Relaxed point defects in PdSn2 (Fm-3m)

Each is one defect in a periodic cell, named by the atoms that it adds and removes. Nearby atoms may have rearranged, and its site needn't be the most stable one. Unless it was free, the lattice is the bulk crystal's, which may come from another functional.

One Pd vacancy (Pd15Sn32), relaxed in r2SCAN:
47
Lattice="-6.4805 6.4805 -6.4805 6.4805 6.4805 -6.4805 6.4805 -6.4805 -6.4805" pbc="T T T"
Sn 4.858 4.858 -14.591
Pd 3.25 3.25 -12.961
Sn 1.57 1.57 -11.391
Sn 4.851 1.622 -11.339
Sn 8.11 1.622 -11.339
Sn 1.622 4.851 -11.339
Sn 4.858 4.858 -11.331
Sn 1.622 8.11 -11.339
Pd 3.25 0 -9.711
Pd 9.711 0 -9.711
Pd 0 3.25 -9.711
Pd 6.481 3.231 -9.73
Pd 3.231 6.481 -9.73
Pd 0 9.711 -9.711
Sn 1.622 -1.622 -8.11
Sn 4.858 -1.63 -8.103
Sn 8.103 -1.63 -8.103
Sn -1.622 1.622 -8.11
Sn 1.622 1.622 -8.11
Sn 4.858 1.63 -8.103
Sn 8.103 1.63 -8.103
Sn -1.63 4.858 -8.103
Sn 1.63 4.858 -8.103
Sn 4.911 4.911 -8.05
Sn -1.63 8.103 -8.103
Sn 1.63 8.103 -8.103
Pd 3.231 -3.231 -6.481
Pd 0 0 -6.481
Pd 6.481 0 -6.481
Pd -3.231 3.231 -6.481
Pd 3.231 3.231 -6.481
Pd 0 6.481 -6.481
Sn 4.911 -4.911 -4.911
Sn 1.622 -1.622 -4.851
Sn 4.858 -1.63 -4.858
Sn -1.622 1.622 -4.851
Sn 1.622 1.622 -4.851
Sn 4.858 1.63 -4.858
Sn -4.911 4.911 -4.911
Sn -1.63 4.858 -4.858
Sn 1.63 4.858 -4.858
Sn 4.911 4.911 -4.911
Pd 3.25 0 -3.25
Pd 0 3.25 -3.25
Sn 1.57 -1.57 -1.57
Sn -1.57 1.57 -1.57
Sn 1.57 1.57 -1.57
